Relaxed structures: Fm-3m Xe(100) on F-43m GaAs(100)

9 cells of Xe(100) on 10 of GaAs(100), with [01-1] along [02-1]; the film is strained by −2.7% and −2.7% in the plane and +3.6% along its normal. The learned potential PET-MAD placed the film on the substrate, for up to three pairs of terminations. DFT then relaxed up to 6 Å on each side of the interface, with the rest of the substrate held and the rest of the film rigid, and the same atoms of each slab alone.

The interface (As80Ga80Xe54), relaxed in r2SCAN+rVV10:
214
Lattice="-3.9949 11.9848 0 -11.9848 -3.9949 0 0 0 53.76" pbc="T T F"
Ga -7.989 -0.001 6.784
Ga 0.001 -0.001 6.784
Ga -11.984 3.994 6.784
Ga -3.994 3.994 6.784
Ga -7.989 7.989 6.784
As -7.993 -2.287 6.878
As -11.991 -1.709 6.879
As -11.988 1.708 6.878
As -3.998 1.708 6.878
As -7.996 2.286 6.879
As -7.993 5.702 6.878
As -11.991 6.281 6.879
As -4.001 6.281 6.879
As -3.998 9.698 6.878
As -7.996 10.276 6.879
Ga -9.991 -2 8.386
Ga -5.997 -1.999 8.385
Ga -9.992 1.996 8.385
Ga -5.996 1.995 8.386
Ga -2.002 1.996 8.385
Ga -13.987 5.991 8.385
Ga -9.991 5.99 8.386
Ga -5.997 5.991 8.385
Ga -2.001 5.99 8.386
Ga -5.996 9.985 8.386
As -9.986 -0.004 9.833
As -5.995 -0.003 9.834
As -1.996 -0.004 9.833
As -13.981 3.991 9.833
As -9.99 3.992 9.834
As -5.991 3.991 9.833
As -2 3.992 9.834
As -13.985 7.987 9.834
As -9.986 7.986 9.833
As -5.995 7.987 9.834
Ga -11.985 0 11.241
Ga -7.99 0 11.241
Ga -3.995 0 11.241
Ga 0 0 11.241
Ga -11.985 3.995 11.241
Ga -7.99 3.995 11.241
Ga -3.995 3.995 11.241
Ga -11.985 7.99 11.241
Ga -7.99 7.99 11.241
Ga -3.995 7.99 11.241
As -11.985 -1.998 12.654
As -7.99 -1.997 12.654
As -11.985 1.998 12.654
As -7.99 1.998 12.654
As -3.995 1.998 12.654
As -11.985 5.992 12.654
As -7.99 5.992 12.654
As -3.995 5.992 12.654
As -7.99 9.987 12.654
As -3.995 9.987 12.654
Ga -9.987 -1.997 14.066
Ga -5.992 -1.998 14.066
Ga -9.987 1.998 14.066
Ga -5.992 1.998 14.066
Ga -1.998 1.998 14.066
Ga -13.982 5.992 14.066
Ga -9.987 5.992 14.066
Ga -5.992 5.992 14.066
Ga -1.998 5.992 14.066
Ga -5.992 9.987 14.066
As -9.987 0 15.479
As -5.992 0 15.479
As -1.997 0 15.479
As -13.982 3.995 15.479
As -9.987 3.995 15.479
As -5.992 3.995 15.479
As -1.997 3.995 15.479
As -13.982 7.99 15.479
As -9.987 7.99 15.479
As -5.992 7.99 15.479
Ga -11.985 0 16.891
Ga -7.99 0 16.891
Ga -3.995 0 16.891
Ga 0 0 16.891
Ga -11.985 3.995 16.891
Ga -7.99 3.995 16.891
Ga -3.995 3.995 16.891
Ga -11.985 7.99 16.891
Ga -7.99 7.99 16.891
Ga -3.995 7.99 16.891
As -11.985 -1.998 18.303
As -7.99 -1.997 18.303
As -11.985 1.998 18.303
As -7.99 1.998 18.303
As -3.995 1.998 18.303
As -11.985 5.992 18.303
As -7.99 5.992 18.303
As -3.995 5.992 18.303
As -7.99 9.987 18.303
As -3.995 9.987 18.303
Ga -9.987 -1.997 19.716
Ga -5.992 -1.998 19.716
Ga -9.987 1.998 19.716
Ga -5.992 1.998 19.716
Ga -1.998 1.998 19.716
Ga -13.982 5.992 19.716
Ga -9.987 5.992 19.716
Ga -5.992 5.992 19.716
Ga -1.998 5.992 19.716
Ga -5.992 9.987 19.716
As -9.987 0 21.128
As -5.992 0 21.128
As -1.997 0 21.128
As -13.982 3.995 21.128
As -9.987 3.995 21.128
As -5.992 3.995 21.128
As -1.997 3.995 21.128
As -13.982 7.99 21.128
As -9.987 7.99 21.128
As -5.992 7.99 21.128
Ga -11.985 -3.991 22.547
Ga -11.985 -0.001 22.544
Ga -7.992 0.001 22.542
Ga -3.993 0.004 22.539
Ga -11.986 3.998 22.546
Ga -7.991 3.997 22.54
Ga -3.993 3.995 22.543
Ga -11.988 7.994 22.541
Ga -7.99 7.991 22.543
Ga -3.994 7.992 22.543
As -7.999 1.999 23.95
As -7.989 9.992 23.947
As -11.99 -1.995 23.965
As -8 -1.994 23.954
As -11.99 1.997 23.955
As -3.991 1.998 23.954
As -11.991 6 23.954
As -7.994 5.993 23.953
As -3.994 5.993 23.952
As -3.996 9.99 23.957
Ga -9.991 -1.987 25.403
Ga -5.996 -1.989 25.374
Ga -9.995 2.003 25.39
Ga -5.997 1.996 25.374
Ga -2.002 1.998 25.406
Ga -13.985 6.003 25.396
Ga -9.994 6.001 25.386
Ga -5.991 5.985 25.38
Ga -2.001 5.99 25.393
Ga -5.995 9.988 25.389
As -9.712 0.016 26.924
As -6.289 0.004 26.89
As -1.718 -0.01 26.921
As -13.698 3.997 26.903
As -10.285 4.007 26.902
As -5.714 3.984 26.893
As -2.3 3.998 26.924
As -14.268 7.999 26.926
As -9.699 8.008 26.893
As -6.281 7.979 26.893
Ga -11.998 0.01 27.095
Ga -4.005 -0.009 27.073
Ga -7.999 3.998 27.058
Ga -11.982 8.008 27.081
Ga -3.998 7.985 27.073
Xe -11.881 -2.022 30.495
Xe -7.651 -1.405 30.544
Xe -4.158 1.43 30.521
Xe -4.838 5.639 30.525
Xe -15.144 5.805 30.518
Xe -10.826 6.363 30.534
Xe -12.57 2.222 30.555
Xe -8.318 2.828 30.559
Xe -7.456 9.179 30.562
Xe -1.515 -0.505 33.841
Xe -10.285 0.538 33.833
Xe -2.402 3.63 33.805
Xe -7.812 6.036 33.808
Xe -13.325 8.418 33.852
Xe -6.361 2.064 34.105
Xe -11.794 4.538 34.1
Xe -3.876 7.55 34.087
Xe -9.404 9.952 34.117
Xe -11.85 -1.977 37.163
Xe -7.855 -0.645 37.163
Xe -3.86 0.686 37.163
Xe -13.182 2.018 37.163
Xe -9.187 3.349 37.163
Xe -5.192 4.681 37.163
Xe -14.514 6.013 37.163
Xe -10.519 7.344 37.163
Xe -6.524 8.676 37.163
Xe -10.519 0.686 40.334
Xe -6.524 2.018 40.334
Xe -2.529 3.349 40.334
Xe -11.85 4.681 40.334
Xe -7.855 6.013 40.334
Xe -3.86 7.344 40.334
Xe -13.182 8.676 40.334
Xe -9.187 10.008 40.334
Xe -5.192 11.339 40.334
Xe -11.857 -1.993 43.558
Xe -7.862 -0.661 43.558
Xe -3.867 0.671 43.558
Xe -13.189 2.002 43.558
Xe -9.194 3.334 43.558
Xe -5.199 4.666 43.558
Xe -14.52 5.997 43.558
Xe -10.525 7.329 43.558
Xe -6.53 8.661 43.558
Xe -10.533 0.682 46.826
Xe -6.538 2.013 46.826
Xe -2.543 3.345 46.826
Xe -11.865 4.677 46.826
Xe -7.87 6.008 46.826
Xe -3.875 7.34 46.826
Xe -13.196 8.672 46.826
Xe -9.201 10.003 46.826
Xe -5.207 11.335 46.826

The strained slab of Fm-3m Xe(100) alone (Xe54), relaxed in r2SCAN+rVV10:
54
Lattice="-3.9949 11.9848 0 -11.9848 -3.9949 0 0 0 30.24" pbc="T T F"
Xe -11.834 -1.989 7.044
Xe -7.837 -0.659 7.069
Xe -3.84 0.679 7.056
Xe -13.166 2.008 7.089
Xe -9.173 3.331 7.063
Xe -5.177 4.666 7.065
Xe -14.502 6.001 7.073
Xe -10.504 7.327 7.05
Xe -6.509 8.661 7.069
Xe -10.505 0.674 10.31
Xe -6.51 2.01 10.307
Xe -2.51 3.334 10.309
Xe -11.825 4.677 10.313
Xe -7.832 6.009 10.309
Xe -3.835 7.332 10.315
Xe -13.163 8.669 10.304
Xe -9.166 10.004 10.308
Xe -5.17 11.327 10.306
Xe -11.821 -1.982 13.533
Xe -7.826 -0.65 13.533
Xe -3.831 0.682 13.533
Xe -13.153 2.013 13.533
Xe -9.158 3.345 13.533
Xe -5.163 4.677 13.533
Xe -14.485 6.008 13.533
Xe -10.489 7.34 13.533
Xe -6.495 8.671 13.533
Xe -10.489 0.682 16.704
Xe -6.495 2.013 16.704
Xe -2.5 3.345 16.704
Xe -11.821 4.677 16.704
Xe -7.826 6.008 16.704
Xe -3.831 7.34 16.704
Xe -13.153 8.671 16.704
Xe -9.158 10.003 16.704
Xe -5.163 11.335 16.704
Xe -11.828 -1.997 19.928
Xe -7.833 -0.665 19.928
Xe -3.838 0.666 19.928
Xe -13.16 1.998 19.928
Xe -9.165 3.329 19.928
Xe -5.17 4.661 19.928
Xe -14.491 5.993 19.928
Xe -10.496 7.324 19.928
Xe -6.501 8.656 19.928
Xe -10.504 0.677 23.196
Xe -6.509 2.009 23.196
Xe -2.514 3.341 23.196
Xe -11.836 4.672 23.196
Xe -7.841 6.004 23.196
Xe -3.846 7.336 23.196
Xe -13.167 8.667 23.196
Xe -9.172 9.999 23.196
Xe -5.178 11.331 23.196

The interface (As80Ga80Xe54), relaxed in r2SCAN+rVV10:
214
Lattice="-3.9949 11.9848 0 -11.9848 -3.9949 0 0 0 56" pbc="T T F"
As -7.987 -2.018 6.619
As -11.982 1.977 6.619
As -3.993 1.977 6.619
As -7.987 5.972 6.619
As -3.993 9.967 6.619
Ga -9.488 -2.001 8.405
Ga -6.496 -2.001 8.411
Ga -13.483 1.994 8.405
Ga -10.49 1.994 8.411
Ga -5.493 1.994 8.405
Ga -2.501 1.994 8.411
Ga -14.485 5.989 8.411
Ga -9.488 5.989 8.405
Ga -6.496 5.989 8.411
Ga -5.493 9.984 8.405
As -9.986 -0.004 9.732
As -5.993 -0.001 9.731
As -1.997 -0.004 9.732
As -13.981 3.991 9.732
As -9.988 3.994 9.731
As -5.991 3.991 9.732
As -1.999 3.994 9.731
As -13.983 7.989 9.731
As -9.986 7.986 9.732
As -5.993 7.989 9.731
Ga -11.985 -3.973 11.164
Ga -11.986 -0.021 11.163
Ga -7.99 0.022 11.164
Ga -3.996 -0.021 11.163
Ga -11.985 4.017 11.164
Ga -7.991 3.974 11.163
Ga -3.995 4.017 11.164
Ga -11.986 7.969 11.163
Ga -7.99 8.012 11.164
Ga -3.996 7.969 11.163
As -11.985 -1.998 12.579
As -7.99 -1.997 12.579
As -11.985 1.998 12.579
As -7.99 1.998 12.579
As -3.995 1.998 12.579
As -11.985 5.992 12.579
As -7.99 5.992 12.579
As -3.995 5.992 12.579
As -7.99 9.987 12.579
As -3.995 9.987 12.579
Ga -9.987 -1.997 13.991
Ga -5.992 -1.998 13.991
Ga -9.987 1.998 13.991
Ga -5.992 1.998 13.991
Ga -1.998 1.998 13.991
Ga -13.982 5.992 13.991
Ga -9.987 5.992 13.991
Ga -5.992 5.992 13.991
Ga -1.998 5.992 13.991
Ga -5.992 9.987 13.991
As -9.987 0 15.404
As -5.992 0 15.404
As -1.997 0 15.404
As -13.982 3.995 15.404
As -9.987 3.995 15.404
As -5.992 3.995 15.404
As -1.997 3.995 15.404
As -13.982 7.99 15.404
As -9.987 7.99 15.404
As -5.992 7.99 15.404
Ga -11.985 0 16.816
Ga -7.99 0 16.816
Ga -3.995 0 16.816
Ga 0 0 16.816
Ga -11.985 3.995 16.816
Ga -7.99 3.995 16.816
Ga -3.995 3.995 16.816
Ga -11.985 7.99 16.816
Ga -7.99 7.99 16.816
Ga -3.995 7.99 16.816
As -11.985 -1.998 18.228
As -7.99 -1.997 18.228
As -11.985 1.998 18.228
As -7.99 1.998 18.228
As -3.995 1.998 18.228
As -11.985 5.992 18.228
As -7.99 5.992 18.228
As -3.995 5.992 18.228
As -7.99 9.987 18.228
As -3.995 9.987 18.228
Ga -9.987 -1.997 19.641
Ga -5.992 -1.998 19.641
Ga -9.987 1.998 19.641
Ga -5.992 1.998 19.641
Ga -1.998 1.998 19.641
Ga -13.982 5.992 19.641
Ga -9.987 5.992 19.641
Ga -5.992 5.992 19.641
Ga -1.998 5.992 19.641
Ga -5.992 9.987 19.641
As -9.987 0 21.053
As -5.992 0 21.053
As -1.997 0 21.053
As -13.982 3.995 21.053
As -9.987 3.995 21.053
As -5.992 3.995 21.053
As -1.997 3.995 21.053
As -13.982 7.99 21.053
As -9.987 7.99 21.053
As -5.992 7.99 21.053
Ga -11.985 0 22.466
Ga -7.99 0 22.466
Ga -3.995 0 22.466
Ga 0 0 22.466
Ga -11.985 3.995 22.466
Ga -7.99 3.995 22.466
Ga -3.995 3.995 22.466
Ga -11.985 7.99 22.466
Ga -7.99 7.99 22.466
Ga -3.995 7.99 22.466
As -12.02 -1.998 23.895
As -7.975 -1.998 23.863
As -11.965 1.997 23.865
As -8.029 1.997 23.888
As -3.975 1.998 23.863
As -12.021 5.992 23.89
As -7.973 5.992 23.864
As -4.032 5.995 23.892
As -8.03 9.986 23.885
As -3.975 9.988 23.865
Ga -9.976 -1.998 25.239
Ga -13.973 2.001 25.23
Ga -5.985 2.002 25.224
Ga -9.979 5.987 25.233
Ga -5.989 9.989 25.223
Ga -6.032 -2.002 25.348
Ga -10.024 1.991 25.355
Ga -2.036 1.999 25.357
Ga -14.017 5.997 25.355
Ga -6.032 5.999 25.354
As -9.942 -0.067 26.736
As -1.964 -0.071 26.718
As -5.953 0.064 26.706
As -13.937 3.935 26.724
As -5.955 3.935 26.715
As -9.949 4.051 26.727
As -1.957 4.065 26.722
As -9.953 7.922 26.719
As -13.936 8.054 26.736
As -5.961 8.067 26.722
Ga -11.949 -3.517 28.05
Ga -3.954 7.51 28.043
Ga -11.944 -0.49 28.059
Ga -3.961 -0.473 28.057
Ga -7.93 0.501 28.059
Ga -7.943 3.498 28.055
Ga -11.938 4.49 28.067
Ga -3.954 4.485 28.052
Ga -11.933 7.492 28.076
Ga -7.958 8.474 28.063
As -0.679 1.987 29.667
As -12.528 5.985 29.749
As -4.637 6.005 29.676
As -8.684 9.996 29.669
As -8.482 1.999 29.75
Xe -5.943 8.417 32.613
Xe -3 0.554 32.701
Xe -13.543 3.085 32.702
Xe -9.275 4.128 32.947
Xe -14.602 7.218 32.937
Xe -5.008 4.209 32.99
Xe -10.338 8.279 32.966
Xe -11.565 -0.633 33.208
Xe -7.364 0.33 33.196
Xe -11.793 5.612 36.174
Xe -7.656 6.688 36.191
Xe -8.914 -2.307 36.29
Xe -4.84 -1.219 36.262
Xe -2.368 4.266 36.3
Xe -3.743 8.232 36.284
Xe -0.969 0.323 36.42
Xe -10.323 1.684 36.404
Xe -6.321 2.759 36.512
Xe -11.643 -1.092 39.514
Xe -7.648 0.24 39.514
Xe -3.653 1.572 39.514
Xe -12.975 2.903 39.514
Xe -8.98 4.235 39.514
Xe -4.985 5.567 39.514
Xe -14.306 6.898 39.514
Xe -10.311 8.23 39.514
Xe -6.316 9.562 39.514
Xe -8.98 -2.423 42.684
Xe -4.985 -1.092 42.684
Xe -0.99 0.24 42.684
Xe -10.311 1.572 42.684
Xe -6.316 2.903 42.684
Xe -2.321 4.235 42.684
Xe -11.643 5.567 42.684
Xe -7.648 6.898 42.684
Xe -3.653 8.23 42.684
Xe -11.65 -1.107 45.909
Xe -7.655 0.225 45.909
Xe -3.66 1.556 45.909
Xe -12.981 2.888 45.909
Xe -8.986 4.219 45.909
Xe -4.992 5.551 45.909
Xe -14.313 6.883 45.909
Xe -10.318 8.214 45.909
Xe -6.323 9.546 45.909
Xe -8.994 -2.428 49.176
Xe -4.999 -1.096 49.176
Xe -1.004 0.236 49.176
Xe -10.326 1.567 49.176
Xe -6.331 2.899 49.176
Xe -2.336 4.231 49.176
Xe -11.658 5.562 49.176
Xe -7.663 6.894 49.176
Xe -3.668 8.226 49.176
